Relaxed point defects in MgMoO4 (P2/c)

Each is one defect in a periodic cell, named by the atoms that it adds and removes. Nearby atoms may have rearranged, and its site needn't be the most stable one. Unless it was free, the lattice is the bulk crystal's, which may come from another functional.

One interstitial Cu atom (CuMg16Mo16O64, charge -1), loosely relaxed in r2SCAN:
97
Lattice="9.3801 -5.7002 0.0075 -9.3801 -5.7002 -0.0075 0.0024 -5.7002 -9.7688" pbc="T T T"
O -3.362 -14.857 -9.465
O 1.319 -14.845 -9.471
O -3.377 -9.153 -9.463
O 1.335 -9.146 -9.474
O -3.567 -12.08 -9.323
O 1.139 -12.076 -9.306
O 5.831 -12.084 -9.284
O 1.142 -6.386 -9.311
Mg 0.019 -16.116 -8.558
Mo -2.342 -13.156 -8.606
Mo 2.339 -13.154 -8.558
Mg -4.695 -10.411 -8.56
Mg 0.01 -10.397 -8.568
Mo -2.349 -7.467 -8.551
Mo 2.341 -7.469 -8.555
Mg 4.691 -10.391 -8.531
O -5.828 -12.089 -7.821
O -1.132 -12.086 -7.843
O 3.548 -12.072 -7.819
O -1.128 -6.393 -7.825
O -1.291 -14.831 -7.711
O -1.32 -9.162 -7.659
O -5.994 -9.136 -7.649
O 3.357 -9.146 -7.627
O 1.331 -13.623 -7.047
O -3.36 -7.941 -7.044
O 1.321 -7.92 -7.037
O 6.029 -7.937 -7.045
O -3.553 -10.717 -6.864
O 1.131 -10.693 -6.866
O 1.19 -4.989 -6.882
O 5.83 -10.69 -6.824
Mo 7.048 -9.52 -6.206
Mg -0.019 -12.394 -6.131
Mo -6.995 -9.609 -6.14
Mo -2.332 -9.628 -6.144
Mo 2.324 -9.604 -6.118
Mg -4.699 -6.69 -6.136
Mg -0.006 -6.678 -6.108
Mg 4.695 -6.694 -6.108
O -1.008 -4.946 -5.463
O -5.818 -10.7 -5.374
O -1.132 -10.724 -5.397
O 3.512 -10.705 -5.379
O -1.339 -7.959 -5.225
O -6.018 -7.924 -5.208
O 3.364 -7.938 -5.178
O 8.017 -7.934 -5.202
O -3.348 -9.212 -4.586
O -8.021 -9.134 -4.619
O 1.309 -9.147 -4.597
O 5.993 -9.185 -4.522
O 1.132 -12.086 -4.43
O -3.693 -6.525 -4.403
O 1.161 -6.376 -4.421
O 5.81 -6.402 -4.398
Cu -2.334 -5.199 -4.037
Mg -4.685 -10.421 -3.664
Mg -0.011 -10.416 -3.689
Mg 4.533 -10.392 -3.652
Mo -2.362 -7.633 -3.659
Mo -7.053 -7.473 -3.695
Mo 2.344 -7.472 -3.662
Mo 7.016 -7.486 -3.65
Mg 0.157 -4.666 -3.663
O -1.135 -12.104 -2.942
O -5.873 -6.379 -2.917
O -1.11 -6.43 -2.942
O 3.543 -6.388 -2.917
O -6.008 -9.155 -2.752
O -1.337 -9.185 -2.753
O -1.324 -3.483 -2.758
O 3.33 -9.134 -2.732
O 1.313 -7.927 -2.15
O 1.314 -2.249 -2.171
O -3.39 -7.975 -2.126
O 6.02 -7.929 -2.118
O 1.124 -10.697 -1.972
O -3.571 -4.974 -1.987
O 1.165 -5.008 -1.946
O 5.82 -5.016 -1.95
Mo -2.353 -9.639 -1.204
Mo 2.315 -9.612 -1.215
Mg -4.706 -6.687 -1.249
Mg -0.004 -6.679 -1.246
Mg 4.683 -6.69 -1.214
Mo -2.35 -3.9 -1.19
Mo 2.371 -3.905 -1.218
Mg -0.004 -1.004 -1.238
O -1.133 -10.712 -0.483
O -5.848 -4.991 -0.494
O -1.148 -5.005 -0.488
O 3.563 -4.994 -0.47
O -1.337 -7.93 -0.345
O 3.348 -7.926 -0.307
O -1.338 -2.244 -0.315
O 3.358 -2.226 -0.311

One interstitial Cu atom (CuMg16Mo16O64, atomic moments summing to 0.9 μB), loosely relaxed in r2SCAN:
97
Lattice="9.3801 -5.7002 0.0075 -9.3801 -5.7002 -0.0075 0.0024 -5.7002 -9.7688" pbc="T T T"
O -3.356 -14.866 -9.49
O 1.316 -14.846 -9.476
O -3.376 -9.154 -9.455
O 1.335 -9.146 -9.484
O -3.553 -12.085 -9.329
O 1.147 -12.072 -9.309
O 5.832 -12.082 -9.279
O 1.139 -6.387 -9.311
Mg 0.011 -16.106 -8.559
Mo -2.308 -13.143 -8.614
Mo 2.342 -13.147 -8.559
Mg -4.698 -10.415 -8.57
Mg 0.012 -10.389 -8.57
Mo 2.334 -7.464 -8.555
Mg 4.692 -10.381 -8.518
Mo -2.356 -7.46 -8.537
O -5.834 -12.091 -7.826
O -1.124 -12.061 -7.84
O 3.54 -12.067 -7.822
O -1.14 -6.388 -7.825
O -1.273 -14.806 -7.732
O -5.989 -9.137 -7.65
O -1.327 -9.167 -7.64
O 3.344 -9.142 -7.624
O 6.03 -7.932 -7.086
O 1.344 -13.62 -7.048
O -3.354 -7.941 -7.031
O 1.315 -7.909 -7.037
O -3.544 -10.72 -6.876
O 1.127 -10.691 -6.866
O 1.198 -4.984 -6.887
O 5.798 -10.704 -6.811
Mo 7.029 -9.523 -6.235
Mg -0.015 -12.41 -6.13
Mo -2.333 -9.651 -6.141
Mo -6.99 -9.613 -6.143
Mo 2.313 -9.608 -6.115
Mg -4.702 -6.68 -6.145
Mg -0.014 -6.654 -6.098
Mg 4.695 -6.715 -6.118
O -5.815 -10.705 -5.386
O -1.14 -10.723 -5.388
O 3.5 -10.7 -5.373
O -1.02 -4.961 -5.435
O -1.332 -7.966 -5.206
O -6.01 -7.919 -5.205
O 3.359 -7.939 -5.172
O 8.012 -7.926 -5.198
O -3.347 -9.221 -4.598
O 1.306 -9.152 -4.597
O -8.006 -9.131 -4.623
O 6.008 -9.195 -4.481
O 1.137 -12.088 -4.431
O -3.674 -6.557 -4.415
O 1.166 -6.376 -4.416
O 5.805 -6.406 -4.409
Cu -2.365 -5.198 -3.969
Mg -4.692 -10.426 -3.675
Mg -0.008 -10.428 -3.678
Mg 4.523 -10.36 -3.651
Mo -2.35 -7.613 -3.67
Mo -7.043 -7.465 -3.698
Mo 2.346 -7.464 -3.658
Mo 7.002 -7.496 -3.664
Mg 0.144 -4.654 -3.689
O -1.146 -12.12 -2.944
O -1.109 -6.454 -2.924
O -5.863 -6.377 -2.923
O 3.541 -6.384 -2.912
O -1.34 -9.196 -2.763
O -6.004 -9.157 -2.749
O 3.323 -9.126 -2.725
O -1.315 -3.481 -2.731
O 1.314 -7.926 -2.15
O 1.325 -2.243 -2.178
O -3.377 -7.975 -2.143
O 6.024 -7.926 -2.109
O 1.127 -10.702 -1.97
O -3.562 -4.974 -1.982
O 1.169 -4.996 -1.961
O 5.829 -5.022 -1.961
Mo -2.362 -9.647 -1.215
Mo 2.309 -9.617 -1.212
Mg -4.699 -6.693 -1.247
Mg 0.008 -6.676 -1.241
Mg 4.684 -6.699 -1.21
Mo -2.35 -3.897 -1.183
Mo 2.373 -3.91 -1.223
Mg -0.013 -1.018 -1.243
O -1.144 -10.715 -0.489
O -5.853 -4.991 -0.496
O -1.149 -5.003 -0.484
O 3.562 -4.99 -0.469
O -1.332 -7.924 -0.362
O 3.348 -7.926 -0.301
O -1.341 -2.243 -0.294
O 3.355 -2.224 -0.306

One interstitial Cu atom (CuMg16Mo16O64, charge +2, atomic moments summing to 1 μB), loosely relaxed in r2SCAN:
97
Lattice="9.3801 -5.7002 0.0075 -9.3801 -5.7002 -0.0075 0.0024 -5.7002 -9.7688" pbc="T T T"
O -3.367 -14.855 -9.507
O 1.359 -14.872 -9.463
O -3.398 -9.16 -9.512
O 1.33 -9.14 -9.47
O -3.528 -12.098 -9.291
O 1.133 -12.076 -9.308
O 5.829 -12.096 -9.297
O 1.153 -6.362 -9.286
Mg 0.005 -16.073 -8.564
Mo -2.311 -13.165 -8.559
Mo 2.32 -13.166 -8.57
Mg 0.005 -10.36 -8.564
Mg 4.694 -10.412 -8.59
Mo -2.333 -7.454 -8.561
Mo 2.345 -7.456 -8.57
Mg -4.682 -10.409 -8.54
O -5.819 -12.097 -7.833
O -1.123 -12.076 -7.82
O 3.539 -12.1 -7.838
O -1.142 -6.361 -7.843
O -1.35 -14.872 -7.663
O -1.32 -9.139 -7.659
O -6.003 -9.156 -7.628
O 3.409 -9.163 -7.618
O 1.332 -13.623 -7.06
O -3.341 -7.953 -7.062
O 1.379 -7.915 -7.018
O 6.052 -7.945 -7.003
O 5.818 -10.763 -6.891
O -3.515 -10.717 -6.871
O 1.177 -10.664 -6.854
O 1.151 -4.981 -6.859
Mo 6.987 -9.658 -6.181
Mg -4.698 -6.773 -6.163
Mg -0.023 -6.675 -6.172
Mg 4.724 -6.643 -6.165
Mg 0.073 -12.328 -6.149
Mo -7.01 -9.623 -6.123
Mo -2.32 -9.63 -6.127
Mo 2.405 -9.603 -6.149
O -5.822 -10.717 -5.377
O -1.104 -10.696 -5.38
O 3.546 -10.701 -5.363
O -1.167 -4.968 -5.401
O -1.233 -13.608 -5.2
O -6.028 -7.947 -5.197
O -1.297 -7.938 -5.196
O 3.442 -7.912 -5.132
O -3.337 -9.191 -4.627
O 6.01 -9.229 -4.613
O -8.049 -9.144 -4.605
O 1.357 -9.072 -4.584
O -3.545 -6.467 -4.467
O 1.061 -6.309 -4.458
O 1.173 -12.051 -4.412
O 5.922 -6.455 -4.405
Mg 4.693 -10.683 -3.675
Mg -4.684 -10.391 -3.684
Mg 0.042 -10.339 -3.67
Cu 4.694 -8.073 -3.681
Mo -7.062 -7.492 -3.684
Mo -2.31 -7.491 -3.683
Mo 2.097 -7.457 -3.664
Mo 7.288 -7.449 -3.688
Mg -0.035 -4.638 -3.688
O 3.475 -6.47 -2.952
O -1.051 -12.008 -2.9
O -5.828 -6.469 -2.9
O -1.164 -6.35 -2.948
O -1.323 -9.143 -2.762
O -1.35 -3.371 -2.776
O -6.035 -9.194 -2.74
O 3.37 -9.234 -2.737
O -3.343 -7.946 -2.17
O 1.239 -7.908 -2.158
O 5.944 -7.911 -2.225
O 1.305 -2.24 -2.164
O 1.171 -10.671 -1.955
O -3.539 -4.999 -1.996
O 1.113 -4.999 -1.979
O 5.829 -5.016 -1.981
Mo 2.399 -9.661 -1.169
Mo -2.362 -9.623 -1.244
Mg -4.674 -6.773 -1.204
Mg -0.066 -6.628 -1.21
Mg 4.663 -6.647 -1.188
Mo -2.395 -3.901 -1.212
Mo 2.329 -3.931 -1.232
Mg 0.033 -0.975 -1.187
O -1.144 -10.681 -0.499
O -5.811 -5.065 -0.466
O -1.169 -4.963 -0.505
O 3.523 -5.019 -0.489
O -1.324 -7.922 -0.298
O 3.336 -7.948 -0.348
O 3.35 -2.254 -0.299
O -1.37 -2.214 -0.342

One interstitial Cu atom (CuMg40Mo40O160, charge +1), relaxed in r2SCAN:
241
Lattice="-14.0689 0 -4.8957 -4.6937 0 14.6495 -9.3813 11.4004 4.8769" pbc="T T T"
Mg -14.066 1.018 -3.668
O -15.401 2.243 -2.744
O -12.928 0.687 -1.97
O -8.243 0.689 -1.974
Mg -14.083 4.654 -1.259
Mo -16.414 1.77 -1.236
Mo -11.731 1.766 -1.23
O -15.217 0.694 -0.489
O -10.526 0.697 -0.477
O -5.841 0.691 -0.481
O -15.218 6.39 -0.482
O -15.412 3.457 -0.305
O -10.695 3.454 -0.302
O -20.092 9.175 -0.308
O -12.738 2.225 0.283
O -8.055 2.236 0.286
O -17.438 7.979 0.305
O -12.926 4.949 0.435
O -17.615 5.016 0.472
O -22.304 10.72 0.481
Mg -14.07 0.999 1.21
Mg -9.379 1.005 1.221
Mg -4.697 1.01 1.222
Mo -16.441 3.906 1.209
Mo -11.7 3.907 1.211
Mo -7.034 3.932 1.216
Mg -14.071 6.441 1.21
Mg -18.765 6.699 1.217
Mo -21.104 9.631 1.213
Mo -16.621 9.628 1.205
O -10.527 5.017 1.947
O -15.215 4.948 1.985
O -5.835 5.012 1.961
O -19.914 10.717 1.957
O -15.403 2.225 2.137
O -10.707 2.242 2.135
O -6.023 2.24 2.143
O -20.091 7.941 2.134
O -10.703 7.981 2.115
O -15.417 7.853 2.151
O -17.446 3.453 2.722
O -12.729 3.457 2.725
O -8.052 3.465 2.728
O -3.366 3.467 2.735
O -22.123 9.161 2.723
O -17.514 9.17 2.718
O -12.717 9.195 2.749
O -12.923 0.694 2.909
O -8.235 0.691 2.918
O -3.552 0.697 2.92
O -17.618 6.395 2.926
O -12.922 6.391 2.901
O -8.237 6.403 2.91
Mo -16.409 1.766 3.65
Mo -21.11 7.47 3.65
Mo -11.727 1.77 3.656
Mo -7.036 1.773 3.658
Mg -18.77 4.693 3.655
Mg -14.058 4.655 3.679
Mg -9.378 4.706 3.652
Mg -4.694 4.706 3.663
Mo -16.392 7.425 3.7
Mo -11.762 7.494 3.672
Mo -7.036 7.478 3.658
Mg -23.445 10.396 3.654
Mg -18.807 10.432 3.676
Mg -14.082 10.438 3.698
O -15.212 0.688 4.39
O -10.52 0.698 4.395
O -5.836 0.691 4.398
O -15.206 6.339 4.429
O -19.909 6.391 4.392
O -10.528 6.427 4.377
O -5.834 6.403 4.405
O -15.425 9.144 4.549
O -15.4 3.448 4.582
O -10.706 3.467 4.581
O -6.019 3.466 4.587
O -20.095 9.161 4.581
O -10.716 9.175 4.593
O -17.427 2.241 5.162
O -12.74 2.242 5.164
O -8.049 2.24 5.172
O -3.365 2.241 5.181
O -22.123 7.934 5.163
O -17.428 7.916 5.186
O -12.762 7.93 5.164
O -8.054 7.948 5.169
O -17.624 10.7 5.349
O -17.617 5.002 5.351
O -12.917 5.008 5.359
O -8.238 5.012 5.354
O -22.309 10.706 5.351
O -12.925 10.707 5.372
Mg -14.075 1.018 6.089
Mg -9.375 1.01 6.093
Mg -4.693 1.004 6.095
Mo -16.417 3.926 6.096
Mo -11.714 3.928 6.1
Mo -7.038 3.933 6.099
Mg -18.773 6.689 6.096
Mg -14.07 6.681 6.123
Mg -9.379 6.711 6.093
Mo -21.11 9.627 6.095
Mo -16.431 9.619 6.096
Mo -11.709 9.644 6.118
O -19.911 5.001 6.833
O -15.213 4.997 6.846
O -10.517 5.014 6.835
O -5.836 5.007 6.846
O -24.595 10.706 6.823
O -19.906 10.704 6.836
O -15.218 10.692 6.822
O -10.521 10.725 6.856
O -15.4 2.243 7.021
O -10.703 2.237 7.023
O -6.017 2.236 7.029
O -20.094 7.933 7.019
O -15.402 7.932 7.021
O -10.719 7.941 7.015
O -17.437 3.461 7.604
O -12.732 3.46 7.611
O -8.049 3.46 7.613
O -22.125 9.159 7.607
O -17.435 9.163 7.608
O -12.74 9.162 7.614
O -17.612 0.698 7.795
O -12.924 0.699 7.782
O -8.23 0.691 7.797
O -3.545 0.696 7.793
O -22.312 6.392 7.79
O -17.619 6.389 7.793
O -12.924 6.386 7.802
O -8.238 6.394 7.796
Mo -16.417 1.778 8.535
Mo -11.722 1.768 8.536
Mo -7.025 1.772 8.542
Mg -18.769 4.685 8.529
Mg -14.065 4.686 8.54
Mg -9.378 4.695 8.537
Mo -21.11 7.469 8.527
Mo -16.417 7.464 8.535
Mo -11.724 7.469 8.542
Mg -23.458 10.396 8.52
Mg -18.764 10.4 8.538
Mg -14.071 10.4 8.532
O -15.221 0.698 9.275
O -10.517 0.685 9.282
O -5.828 0.69 9.29
O -19.91 6.387 9.267
O -15.215 6.389 9.277
O -10.522 6.392 9.279
O -20.103 3.461 9.459
O -15.397 3.461 9.466
O -10.704 3.457 9.466
O -6.024 3.455 9.474
O -24.78 9.162 9.451
O -20.094 9.163 9.455
O -15.4 9.164 9.462
O -10.71 9.159 9.462
O -17.433 2.242 10.049
O -12.738 2.236 10.046
O -17.432 7.932 10.049
O -8.05 2.224 10.057
O -22.115 7.94 10.054
O -12.741 7.933 10.051
O -22.317 5.014 10.234
O -17.621 4.997 10.223
O -12.923 5 10.236
O -8.242 5.001 10.24
O -22.314 10.725 10.213
O -17.617 10.692 10.247
O -12.929 10.703 10.234
Mg -18.764 6.681 10.946
Mg -14.093 1.037 10.977
Mg -9.381 0.994 10.982
Mg -4.671 1.038 10.988
Mo -21.121 3.928 10.969
Mo -16.418 3.926 10.974
Mo -11.72 3.923 10.977
Mo -7.046 3.924 10.988
Mg -23.455 6.711 10.977
Mg -14.061 6.689 10.974
Mg -9.383 6.699 10.983
Mo -21.126 9.644 10.951
Mo -16.403 9.619 10.974
Mo -11.725 9.627 10.975
O -19.918 5.008 11.711
O -15.217 5.003 11.719
O -10.524 5.001 11.725
O -24.6 10.72 11.693
O -19.91 10.708 11.697
O -15.211 10.701 11.72
O -15.407 2.241 11.908
O -10.715 2.223 11.908
O -6.027 2.237 11.92
O -24.78 7.949 11.901
O -20.072 7.929 11.905
O -15.406 7.917 11.884
O -10.711 7.935 11.906
O -17.434 3.448 12.487
O -12.741 3.454 12.491
O -8.061 3.457 12.499
O -17.41 9.144 12.521
O -22.118 9.175 12.476
O -12.74 9.16 12.488
O -17.628 6.339 12.641
O -8.248 0.686 12.683
O -22.306 6.426 12.692
O -12.926 6.391 12.678
Mo -11.739 1.771 13.423
Mo -7.043 1.768 13.43
Mg -14.064 4.693 13.414
Mg -9.388 4.695 13.428
Mo -16.444 7.426 13.37
Mo -21.072 7.494 13.397
Mo -11.725 7.47 13.42
Mg -23.487 10.409 13.371
Mg -18.754 10.441 13.37
Mg -14.027 10.432 13.394
O -15.217 6.397 14.144
O -5.841 0.7 14.183
O -10.527 6.395 14.169
O -20.119 9.195 14.319
O -10.717 3.461 14.351
O -15.322 9.172 14.353
O -8.062 2.237 14.942
O -17.418 7.854 14.918
O -12.743 7.941 14.936
O -12.93 5.007 15.119
O -17.548 10.648 15.132
O -12.921 10.717 15.113
O -22.394 10.769 15.077
Mg -14.07 6.7 15.853
Cu -18.764 8.993 15.855
Mo -16.214 9.632 15.866
Mo -11.73 9.631 15.857
O -19.98 10.643 16.588
O -15.134 10.771 16.643
O -12.743 9.175 17.377
Mg -14.04 10.409 18.349

One interstitial Fe atom (FeMg16Mo16O64, charge +2), loosely relaxed in r2SCAN:
97
Lattice="9.3801 -5.7002 0.0075 -9.3801 -5.7002 -0.0075 0.0024 -5.7002 -9.7688" pbc="T T T"
O -3.336 -14.872 -9.458
O 1.323 -14.845 -9.468
O -3.399 -9.217 -9.506
O 1.341 -9.147 -9.476
O -3.554 -12.077 -9.316
O 1.135 -12.072 -9.281
O 5.868 -12.118 -9.29
O 1.149 -6.389 -9.294
Mg 0.054 -16.125 -8.558
Mo -2.376 -13.161 -8.581
Mg 0.02 -10.387 -8.56
Mo 2.347 -13.142 -8.547
Mg -4.738 -10.424 -8.543
Mg 4.676 -10.387 -8.537
Mo -2.311 -7.46 -8.524
Mo 2.348 -7.472 -8.548
O -5.833 -12.089 -7.81
O -1.173 -12.119 -7.807
O 3.56 -12.072 -7.815
O -1.13 -6.378 -7.789
O -1.287 -14.918 -7.597
O -1.348 -9.172 -7.644
O -6.008 -9.145 -7.635
O 3.354 -9.147 -7.619
O 1.341 -13.625 -7.038
O 6.03 -7.971 -7.009
O -3.348 -7.92 -7.041
O 1.327 -7.929 -7.033
O -3.553 -10.711 -6.85
O 1.107 -10.697 -6.858
O 5.849 -10.683 -6.837
O 1.142 -4.993 -6.828
Mo 7.057 -9.597 -6.156
Mg 0.003 -12.403 -6.118
Mo -7.006 -9.613 -6.134
Mo -2.356 -9.632 -6.123
Mo 2.309 -9.618 -6.123
Mg -4.711 -6.696 -6.119
Mg 0.036 -6.698 -6.076
Mg 4.664 -6.712 -6.106
O -5.825 -10.699 -5.372
O -1.172 -10.699 -5.354
O 3.5 -10.731 -5.408
O 3.387 -7.963 -5.152
O 7.996 -7.951 -5.194
O -6.009 -7.928 -5.184
O -1.317 -7.93 -5.166
O -1.16 -5.028 -5.232
O -8.028 -9.12 -4.623
O -3.373 -9.126 -4.603
O 1.326 -9.15 -4.6
O 6.012 -9.288 -4.458
O 1.122 -12.083 -4.415
O 1.183 -6.386 -4.408
O 5.826 -6.411 -4.407
O -3.55 -6.321 -4.439
Mg -4.702 -10.374 -3.667
Mg 0.015 -10.374 -3.667
Mg 4.443 -10.404 -3.678
Mo -7.064 -7.471 -3.688
Mo -2.346 -7.539 -3.667
Mo 7.036 -7.449 -3.659
Fe -2.344 -5.026 -3.668
Mo 2.377 -7.472 -3.646
Mg 0.25 -4.704 -3.649
O -1.133 -12.112 -2.92
O -5.87 -6.386 -2.927
O 3.57 -6.383 -2.912
O -1.138 -6.322 -2.897
O -1.319 -3.589 -2.869
O -6.015 -9.15 -2.735
O -1.315 -9.126 -2.73
O 3.341 -9.12 -2.712
O -3.372 -7.93 -2.17
O 1.306 -2.262 -2.174
O 6.076 -7.951 -2.126
O 1.322 -7.928 -2.149
O -3.528 -5.028 -2.103
O 1.137 -10.699 -1.961
O 5.864 -4.997 -1.971
O 1.192 -5.03 -1.919
Mg -4.725 -6.696 -1.257
Mo -2.329 -9.633 -1.21
Mo 2.319 -9.614 -1.201
Mg 0.023 -6.695 -1.216
Mg 4.689 -6.704 -1.209
Mo -2.365 -3.896 -1.171
Mo 2.384 -3.918 -1.203
Mg 0.028 -1.013 -1.219
O -1.135 -10.712 -0.482
O -5.83 -4.993 -0.505
O -1.158 -4.984 -0.491
O 3.585 -4.997 -0.468
O -1.341 -7.92 -0.295
O 3.351 -7.925 -0.288
O -1.337 -2.272 -0.317
O 3.367 -2.229 -0.293

One interstitial Fe atom (FeMg16Mo16O64, charge +4, atomic moments summing to 1.9 μB), loosely relaxed in r2SCAN:
97
Lattice="9.3801 -5.7002 0.0075 -9.3801 -5.7002 -0.0075 0.0024 -5.7002 -9.7688" pbc="T T T"
O 1.34 -14.872 -9.494
O -3.371 -14.847 -9.456
O -3.311 -9.229 -9.471
O 1.261 -9.194 -9.469
O -3.541 -12.071 -9.284
O 1.16 -12.107 -9.283
O 5.823 -12.115 -9.289
O 1.137 -6.405 -9.273
Mg 0.025 -16.131 -8.599
Mo -2.348 -13.164 -8.579
Mo 2.366 -13.181 -8.566
Mg -4.689 -10.405 -8.556
Mg -0.023 -10.429 -8.504
Mg 4.691 -10.378 -8.548
Mo -2.364 -7.481 -8.538
Mo 2.35 -7.463 -8.524
O -5.837 -12.071 -7.828
O -1.135 -12.106 -7.832
O 3.559 -12.115 -7.807
O -1.157 -6.407 -7.821
O -1.26 -14.895 -7.635
O -6.067 -9.23 -7.64
O -1.339 -9.172 -7.61
O 3.372 -9.147 -7.647
O -3.375 -7.945 -7.055
O 1.35 -13.654 -6.986
O 1.349 -7.964 -7.043
O 6.109 -7.936 -6.975
O 1.177 -10.726 -6.851
O 5.87 -10.691 -6.855
O 1.101 -5.066 -6.856
O -3.573 -10.704 -6.831
Mg 0.039 -12.32 -6.195
Mo -7.127 -9.628 -6.2
Mo 7.11 -9.637 -6.199
Mg 4.665 -6.704 -6.171
Mo -2.345 -9.646 -6.094
Mo 2.377 -9.644 -6.11
Mg -0.013 -6.81 -6.135
Mg -4.613 -6.638 -6.148
O -1.15 -10.738 -5.352
O 3.579 -10.731 -5.364
O -1.167 -5.01 -5.359
O -5.945 -10.605 -5.327
O -1.356 -7.971 -5.175
O 3.406 -7.955 -5.18
O -5.961 -7.895 -5.201
O -1.167 -13.613 -5.102
O -3.388 -9.157 -4.59
O 1.365 -9.214 -4.611
O 6.078 -9.068 -4.56
O 1.145 -6.489 -4.451
O 1.16 -3.498 -4.523
O 1.112 -12.32 -4.36
O -3.529 -6.363 -4.404
O 5.749 -6.318 -4.434
Mg -4.731 -10.361 -3.664
Mg -0.001 -10.366 -3.668
Mg 4.73 -10.36 -3.67
Mo -6.72 -7.528 -3.653
Mo -2.382 -7.504 -3.666
Mo 2.382 -7.503 -3.669
Mo 6.72 -7.528 -3.68
Mg -0.001 -5.014 -3.667
Fe 0.001 -2.279 -3.669
O -1.111 -12.32 -2.975
O -1.147 -6.488 -2.883
O 3.529 -6.363 -2.93
O -5.748 -6.318 -2.9
O -6.079 -9.068 -2.774
O -1.164 -3.496 -2.812
O -1.367 -9.214 -2.724
O 3.386 -9.157 -2.745
O -3.406 -7.956 -2.155
O 1.356 -7.972 -2.159
O 1.167 -2.213 -2.234
O 5.959 -7.895 -2.132
O 1.149 -10.739 -1.982
O 1.166 -5.01 -1.975
O 5.798 -5.03 -1.962
O -3.437 -4.905 -2.013
Mo -2.379 -9.645 -1.224
Mo 2.342 -9.646 -1.24
Mg 0.013 -6.809 -1.2
Mg -4.665 -6.704 -1.163
Mg 4.612 -6.638 -1.186
Mo -2.253 -3.928 -1.143
Mo 2.269 -3.936 -1.128
Mg -0.041 -0.92 -1.14
O -1.178 -10.726 -0.483
O -1.101 -5.066 -0.478
O -5.809 -5.004 -0.511
O 3.509 -4.99 -0.471
O 3.271 -2.236 -0.352
O -1.349 -7.964 -0.293
O 3.375 -7.944 -0.279
O -1.35 -2.254 -0.348

One interstitial Fe atom (FeMg16Mo16O64, atomic moments summing to 3.9 μB), loosely relaxed in r2SCAN:
97
Lattice="9.3801 -5.7002 0.0075 -9.3801 -5.7002 -0.0075 0.0024 -5.7002 -9.7688" pbc="T T T"
O -3.352 -14.867 -9.474
O 1.308 -14.852 -9.453
O 1.357 -9.142 -9.473
O -3.407 -9.137 -9.401
O -3.527 -12.096 -9.3
O 1.144 -12.075 -9.292
O 5.814 -12.074 -9.269
O 1.152 -6.388 -9.291
Mo -2.303 -13.169 -8.588
Mg -4.688 -10.411 -8.555
Mg 0.012 -10.378 -8.562
Mg 0.001 -16.124 -8.533
Mo 2.339 -13.147 -8.543
Mg 4.68 -10.387 -8.54
Mo -2.391 -7.463 -8.505
Mo 2.361 -7.46 -8.549
O -5.818 -12.085 -7.807
O -1.132 -12.09 -7.815
O 3.537 -12.069 -7.801
O -1.142 -6.406 -7.797
O -1.302 -14.858 -7.681
O -1.336 -9.171 -7.615
O -5.999 -9.144 -7.634
O 3.356 -9.145 -7.618
O 1.338 -13.626 -7.032
O -3.368 -7.932 -6.989
O 1.333 -7.915 -7.03
O 6.03 -7.949 -7.041
O -3.544 -10.731 -6.854
O 1.123 -10.691 -6.86
O 5.814 -10.691 -6.853
O 1.177 -4.994 -6.855
Mo 6.985 -9.554 -6.176
Mg -0.011 -12.413 -6.111
Mo -2.34 -9.656 -6.119
Mo -6.995 -9.621 -6.132
Mo 2.311 -9.607 -6.112
Mg -4.716 -6.682 -6.113
Mg -0.003 -6.679 -6.092
Mg 4.699 -6.716 -6.093
O -5.816 -10.706 -5.369
O -1.145 -10.729 -5.362
O 3.498 -10.703 -5.372
O -1.082 -4.996 -5.363
O -1.313 -7.974 -5.181
O -6.015 -7.926 -5.191
O 3.362 -7.941 -5.158
O 8 -7.939 -5.21
O -3.363 -9.201 -4.596
O 1.312 -9.155 -4.59
O -8.012 -9.131 -4.616
O 5.926 -9.199 -4.527
O 1.137 -12.088 -4.418
O -3.626 -6.427 -4.444
O 1.179 -6.384 -4.416
O 5.831 -6.426 -4.39
Fe -2.359 -5.09 -3.847
Mg -4.683 -10.424 -3.664
Mg 0.001 -10.417 -3.665
Mo -2.335 -7.596 -3.66
Mo -7.049 -7.47 -3.684
Mg 0.199 -4.681 -3.662
Mg 4.482 -10.376 -3.622
Mo 2.358 -7.466 -3.641
Mo 7.049 -7.491 -3.637
O -1.12 -12.11 -2.92
O -5.872 -6.385 -2.913
O -1.079 -6.393 -2.93
O 3.557 -6.387 -2.9
O -1.345 -3.535 -2.908
O -5.998 -9.152 -2.745
O -1.314 -9.186 -2.722
O 3.313 -9.12 -2.707
O 1.318 -2.249 -2.163
O -3.368 -7.969 -2.145
O 1.315 -7.921 -2.137
O 6.067 -7.917 -2.107
O -3.542 -5 -2.058
O 1.129 -10.704 -1.953
O 5.843 -5.022 -1.959
O 1.207 -5.004 -1.946
Mg -4.651 -6.638 -1.257
Mo -2.35 -9.651 -1.205
Mo 2.304 -9.616 -1.189
Mg 0.003 -6.669 -1.237
Mg 4.699 -6.713 -1.199
Mo 2.391 -3.904 -1.213
Mg -0.005 -1.02 -1.209
Mo -2.292 -3.864 -1.111
O -1.147 -10.725 -0.469
O -5.853 -4.985 -0.481
O -1.081 -5.004 -0.495
O 3.575 -4.992 -0.468
O -6 -7.904 -0.31
O -1.322 -7.933 -0.324
O 3.338 -7.921 -0.286
O -1.335 -2.249 -0.256
